Relaxed structures: P42/mnm IrO2(110) on P42/mnm ZnF2(110)

1 cell of IrO2(110) on 1 of ZnF2(110), with [001] along [001]; the film is strained by +4.8% and −0.9% in the plane and +0.2% along its normal. The learned potential PET-MAD placed the film on the substrate, for up to three pairs of terminations. DFT then relaxed up to 6 Å on each side of the interface, with the rest of the substrate held and the rest of the film rigid, and the same atoms of each slab alone.

The interface (24 F, 8 Ir, 16 O and 12 Zn atoms), relaxed in r2SCAN+rVV10:
60
Lattice="3.132 0 0 0 6.6227 0 0 0 46.08" pbc="T T F"
F 0.002 6.622 7.127
Zn 1.568 0.003 8.264
F 1.57 2.089 8.283
F 1.568 4.542 8.295
Zn 0.004 3.315 8.498
F 3.132 0.009 9.699
F 0.001 3.308 10.463
Zn 0.001 -0.001 11.695
F 1.568 1.308 11.743
F 1.568 5.313 11.74
Zn 1.567 3.31 11.776
F 0 3.311 13.042
F 0 0 13.741
Zn 1.566 0 15.047
F 1.566 2.005 15.047
Zn 0 3.311 15.047
F 1.566 4.617 15.047
F 0 0 16.353
F 0 3.311 17.053
Zn 0 0 18.359
F 1.566 1.306 18.359
Zn 1.566 3.311 18.359
F 1.566 5.317 18.359
F 0 3.311 19.665
F 0 0 20.364
Zn 0 3.311 21.638
Zn 1.566 -0.001 21.696
F 1.566 2.006 21.664
F 1.566 4.616 21.664
F 0 6.622 23.002
F 3.132 3.309 23.632
F 1.567 1.33 24.939
Zn 1.566 3.309 24.875
F 1.567 5.289 24.937
Zn 0.001 6.62 25.045
F 3.131 3.308 26.227
O 0.001 6.619 27.014
O 1.567 2.021 28.227
O 1.567 4.595 28.227
Ir 1.567 6.62 28.229
Ir 0.001 3.308 28.27
O 0.001 6.62 29.447
O 0 3.306 30.182
O 1.566 1.273 31.387
Ir 1.566 3.307 31.388
O 1.566 5.339 31.385
Ir 3.132 6.618 31.384
O 0 3.307 32.594
O 0 6.614 33.33
O 1.566 2.017 34.565
Ir 3.132 3.304 34.559
O 1.565 4.59 34.562
Ir 1.565 6.614 34.557
O 0 6.606 35.764
O 3.131 3.311 36.507
Ir 0.001 0.006 37.67
O 1.567 1.279 37.814
Ir 1.566 3.316 37.767
O 1.567 5.354 37.811
O 3.132 3.318 38.917

The slab of P42/mnm ZnF2(110) alone (24 F and 12 Zn atoms), relaxed in r2SCAN+rVV10:
36
Lattice="3.132 0 0 0 6.6227 0 0 0 33.6" pbc="T T F"
F 0.002 6.622 7.225
Zn 1.568 0.003 8.362
F 1.57 2.089 8.38
F 1.568 4.542 8.393
Zn 0.004 3.315 8.596
F 3.132 0.009 9.796
F 0.001 3.308 10.56
Zn 0.001 -0.001 11.793
F 1.568 1.308 11.841
F 1.568 5.313 11.837
Zn 1.567 3.31 11.874
F 0 3.311 13.14
F 0 0 13.839
Zn 1.566 0 15.145
F 1.566 2.005 15.145
Zn 0 3.311 15.145
F 1.566 4.617 15.145
F 0 0 16.451
F 0 3.311 17.151
Zn 0 0 18.456
F 1.566 1.306 18.456
Zn 1.566 3.311 18.456
F 1.566 5.317 18.456
F 0 3.311 19.762
F 0 0 20.462
Zn 1.567 6.62 21.727
F 1.564 2 21.763
Zn 3.129 3.31 21.807
F 1.563 4.619 21.763
F 0 6.621 23.042
F 3.131 3.311 23.803
Zn 0.004 6.622 25.004
F 1.569 1.225 25.212
Zn 1.569 3.308 25.239
F 1.571 5.394 25.213
F 0.003 3.306 26.375

The strained slab of P42/mnm IrO2(110) alone (8 Ir and 16 O atoms), relaxed in r2SCAN+rVV10:
24
Lattice="3.132 0 0 0 6.6227 0 0 0 25.6" pbc="T T F"
O 0.002 0.004 6.87
Ir 1.568 0.006 8.037
O 1.567 2.038 8.017
O 1.567 4.596 8.02
Ir 0.001 3.317 8.117
O 0.002 0.002 9.275
O 0.001 3.296 10.015
O 1.568 1.273 11.216
Ir 1.567 3.306 11.22
O 1.568 5.338 11.209
Ir 0.002 6.617 11.213
O 0.001 3.306 12.432
O 0.001 6.613 13.168
O 1.567 2.016 14.403
Ir 0.001 3.304 14.397
O 1.566 4.589 14.4
Ir 1.567 6.614 14.395
O 0.001 6.606 15.602
O 0 3.311 16.345
Ir 0.002 0.005 17.508
Ir 1.567 3.316 17.605
O 1.568 5.353 17.649
O 1.568 1.278 17.652
O 0.001 3.317 18.755
